Relaxed structures from a DFT study of interstitial H in GaP (F-43m)

They can include metastable forms, forms that only their symmetry keeps from distorting, and reference structures, such as a clean host or a free molecule. Many lattices were held, and may come from another functional. Learned potentials proposed many of the starting structures, and made any amorphous part.

A supercell with the defect (32 Ga, 1 H and 32 P atoms, charge -1), relaxed in r2SCAN:
65
Lattice="0 0 10.9039 0 10.9039 0 -10.9039 0 0" pbc="T T T"
Ga -5.164 5.163 0.289
H -4.18 4.178 1.273
P -9.555 1.352 1.364
P -4.101 1.357 1.351
P -6.92 4.051 1.401
P -1.357 4.101 1.351
P -9.546 6.832 1.355
P -4.051 6.921 1.401
P -6.832 9.546 1.356
P -1.352 9.555 1.363
Ga -8.181 0.007 2.731
Ga -2.739 0.008 2.713
Ga -0.009 2.738 2.714
Ga -5.457 2.751 2.701
Ga -8.219 5.461 2.734
Ga -2.752 5.457 2.7
Ga -5.461 8.218 2.734
Ga -0.007 8.18 2.731
P -6.81 1.354 4.098
P -1.371 1.37 4.081
P -9.555 4.088 4.1
P -4.101 4.101 4.095
P -6.818 6.818 4.084
P -1.354 6.809 4.097
P -9.541 9.54 4.092
P -4.088 9.555 4.1
Ga -0.006 0.006 5.446
Ga -8.181 2.721 5.445
Ga -2.739 2.739 5.444
Ga -2.721 8.181 5.445
Ga -10.891 5.461 5.464
Ga -5.456 5.457 5.458
Ga -8.178 8.178 5.461
Ga -5.461 10.891 5.464
P -9.54 1.36 6.815
P -4.088 1.352 6.801
P -6.832 4.096 6.81
P -1.352 4.088 6.801
P -9.518 6.805 6.837
P -4.096 6.832 6.81
P -6.806 9.519 6.837
P -1.359 9.54 6.815
Ga -5.461 2.717 8.138
Ga -2.717 5.461 8.137
Ga -2.721 0.007 8.175
Ga -0.007 2.721 8.175
Ga -8.124 5.484 8.231
Ga -5.484 8.125 8.23
Ga -10.894 8.177 8.178
Ga -8.177 10.895 8.178
P -4.051 4.051 9.435
P -6.818 1.368 9.538
P -1.354 1.354 9.546
P -9.546 4.097 9.524
P -1.368 6.818 9.538
P -4.096 9.546 9.523
P -9.518 9.518 9.55
P -6.699 6.7 9.655
Ga -8.219 2.718 10.895
Ga -2.752 2.752 10.899
Ga -10.897 5.457 10.899
Ga -8.123 8.125 10.871
Ga -2.718 8.218 10.895
Ga -10.891 10.892 10.895
Ga -5.456 10.898 10.899

A supercell with the defect (32 Ga, 1 H and 32 P atoms, charge -1), relaxed in HSE06:
65
Lattice="0 0 10.9039 0 10.9039 0 -10.9039 0 0" pbc="T T T"
Ga -2.754 2.754 0
Ga -5.162 5.163 0.29
H -4.165 4.17 1.286
P -9.555 1.352 1.364
P -4.101 1.355 1.351
P -6.917 4.053 1.399
P -1.355 4.101 1.351
P -9.546 6.832 1.354
P -4.052 6.917 1.4
P -6.832 9.546 1.355
P -1.352 9.555 1.363
Ga -8.179 0.006 2.731
Ga -2.738 0.006 2.714
Ga -0.007 2.737 2.714
Ga -5.452 2.753 2.698
Ga -8.217 5.461 2.733
Ga -2.754 5.452 2.698
Ga -5.461 8.217 2.733
Ga -0.006 8.179 2.731
P -6.808 1.357 4.095
P -1.371 1.37 4.081
P -9.555 4.088 4.1
P -4.101 4.101 4.097
P -6.82 6.82 4.082
P -1.357 6.809 4.094
P -9.541 9.541 4.092
P -4.088 9.554 4.1
Ga -0.005 0.005 5.446
Ga -8.179 2.721 5.445
Ga -2.738 2.737 5.445
Ga -2.721 8.179 5.445
Ga -10.893 5.461 5.462
Ga -5.457 5.457 5.457
Ga -8.178 8.177 5.461
Ga -5.461 10.893 5.463
P -9.541 1.36 6.815
P -4.088 1.352 6.801
P -6.833 4.097 6.809
P -1.352 4.088 6.801
P -9.519 6.806 6.836
P -4.097 6.832 6.809
P -6.806 9.519 6.836
P -1.36 9.541 6.815
Ga -5.461 2.719 8.138
Ga -2.719 5.461 8.138
Ga -2.721 0.006 8.176
Ga -0.006 2.721 8.176
Ga -8.124 5.485 8.232
Ga -5.485 8.124 8.231
Ga -10.895 8.177 8.178
Ga -8.178 10.895 8.178
P -4.053 4.053 9.438
P -6.82 1.37 9.536
P -1.358 1.358 9.547
P -9.546 4.097 9.524
P -1.371 6.82 9.536
P -9.519 9.519 9.55
P -4.097 9.546 9.523
P -6.7 6.7 9.655
Ga -8.217 2.719 10.895
Ga -10.899 5.457 10.898
Ga -8.124 8.124 10.871
Ga -2.719 8.218 10.895
Ga -10.893 10.894 10.894
Ga -5.457 10.898 10.898

A supercell with the defect (32 Ga, 1 H and 32 P atoms, charge -1), relaxed in PBEsol:
65
Lattice="0 0 10.9039 0 10.9039 0 -10.9039 0 0" pbc="T T T"
Ga -2.753 2.752 -0.001
Ga -5.174 5.174 0.277
H -4.169 4.17 1.282
P -9.555 1.351 1.364
P -4.102 1.357 1.35
P -6.917 4.051 1.401
P -1.358 4.102 1.35
P -9.547 6.832 1.353
P -4.051 6.917 1.401
P -6.833 9.547 1.354
P -1.351 9.555 1.364
Ga -8.18 0.007 2.732
Ga -2.738 0.007 2.713
Ga -0.008 2.738 2.713
Ga -5.452 2.752 2.7
Ga -8.22 5.459 2.732
Ga -2.752 5.453 2.7
Ga -5.46 8.22 2.732
Ga -0.007 8.18 2.732
P -6.807 1.356 4.096
P -1.371 1.371 4.081
P -9.555 4.088 4.1
P -4.102 4.101 4.095
P -6.821 6.82 4.078
P -1.356 6.808 4.096
P -9.54 9.54 4.093
P -4.088 9.555 4.1
Ga -0.006 0.006 5.446
Ga -8.18 2.72 5.445
Ga -2.738 2.738 5.445
Ga -2.72 8.181 5.445
Ga -10.891 5.461 5.465
Ga -5.459 5.459 5.455
Ga -8.177 8.177 5.461
Ga -5.46 10.891 5.465
P -9.54 1.359 6.815
P -4.088 1.351 6.801
P -6.833 4.098 6.809
P -1.351 4.088 6.801
P -9.516 6.804 6.84
P -4.098 6.833 6.808
P -6.804 9.517 6.839
P -1.359 9.54 6.815
Ga -5.46 2.719 8.135
Ga -2.72 5.46 8.135
Ga -2.72 0.007 8.176
Ga -0.007 2.72 8.176
Ga -8.122 5.483 8.234
Ga -5.483 8.123 8.233
Ga -10.894 8.177 8.178
Ga -8.177 10.894 8.178
P -4.051 4.051 9.438
P -6.82 1.373 9.535
P -1.356 1.356 9.548
P -9.547 4.098 9.524
P -1.373 6.821 9.535
P -4.098 9.547 9.523
P -9.517 9.517 9.552
P -6.69 6.691 9.665
Ga -8.22 2.719 10.897
Ga -10.901 5.459 10.897
Ga -8.123 8.123 10.872
Ga -2.719 8.22 10.896
Ga -10.891 10.891 10.895
Ga -5.459 10.9 10.897

A supercell with the defect (32 Ga, 1 H and 32 P atoms, charge -1), relaxed in RPBE:
65
Lattice="0 0 10.9039 0 10.9039 0 -10.9039 0 0" pbc="T T T"
Ga -5.171 5.171 0.281
H -4.167 4.169 1.284
P -9.555 1.351 1.364
P -4.101 1.355 1.351
P -6.923 4.052 1.399
P -1.356 4.101 1.351
P -9.548 6.834 1.352
P -4.052 6.923 1.399
P -6.835 9.548 1.353
P -1.351 9.555 1.364
Ga -8.18 0.008 2.732
Ga -2.738 0.007 2.713
Ga -0.008 2.738 2.714
Ga -5.454 2.754 2.698
Ga -8.223 5.462 2.732
Ga -2.754 5.454 2.698
Ga -5.463 8.223 2.733
Ga -0.007 8.18 2.732
P -6.806 1.355 4.097
P -1.371 1.371 4.081
P -9.555 4.087 4.101
P -4.101 4.101 4.097
P -6.821 6.821 4.078
P -1.356 6.806 4.096
P -9.54 9.54 4.093
P -4.088 9.555 4.101
Ga -0.006 0.006 5.446
Ga -8.18 2.72 5.444
Ga -2.738 2.738 5.444
Ga -2.719 8.18 5.444
Ga -10.89 5.461 5.466
Ga -5.459 5.459 5.455
Ga -8.177 8.177 5.461
Ga -5.461 10.889 5.466
P -9.54 1.359 6.816
P -4.087 1.351 6.801
P -6.834 4.099 6.808
P -1.351 4.087 6.801
P -9.514 6.804 6.842
P -4.099 6.834 6.807
P -6.804 9.514 6.842
P -1.359 9.54 6.816
Ga -5.463 2.719 8.133
Ga -2.719 5.462 8.133
Ga -2.72 0.008 8.176
Ga -0.008 2.72 8.176
Ga -8.118 5.485 8.238
Ga -5.485 8.118 8.237
Ga -10.894 8.177 8.178
Ga -8.177 10.894 8.178
P -4.053 4.053 9.432
P -6.821 1.373 9.535
P -1.356 1.356 9.55
P -9.548 4.099 9.522
P -1.374 6.821 9.534
P -4.099 9.548 9.521
P -9.514 9.514 9.552
P -6.681 6.682 9.674
Ga -8.222 2.719 10.893
Ga -2.754 2.754 10.902
Ga -10.902 5.459 10.896
Ga -8.118 8.118 10.871
Ga -2.719 8.223 10.893
Ga -10.89 10.89 10.894
Ga -5.459 10.901 10.896
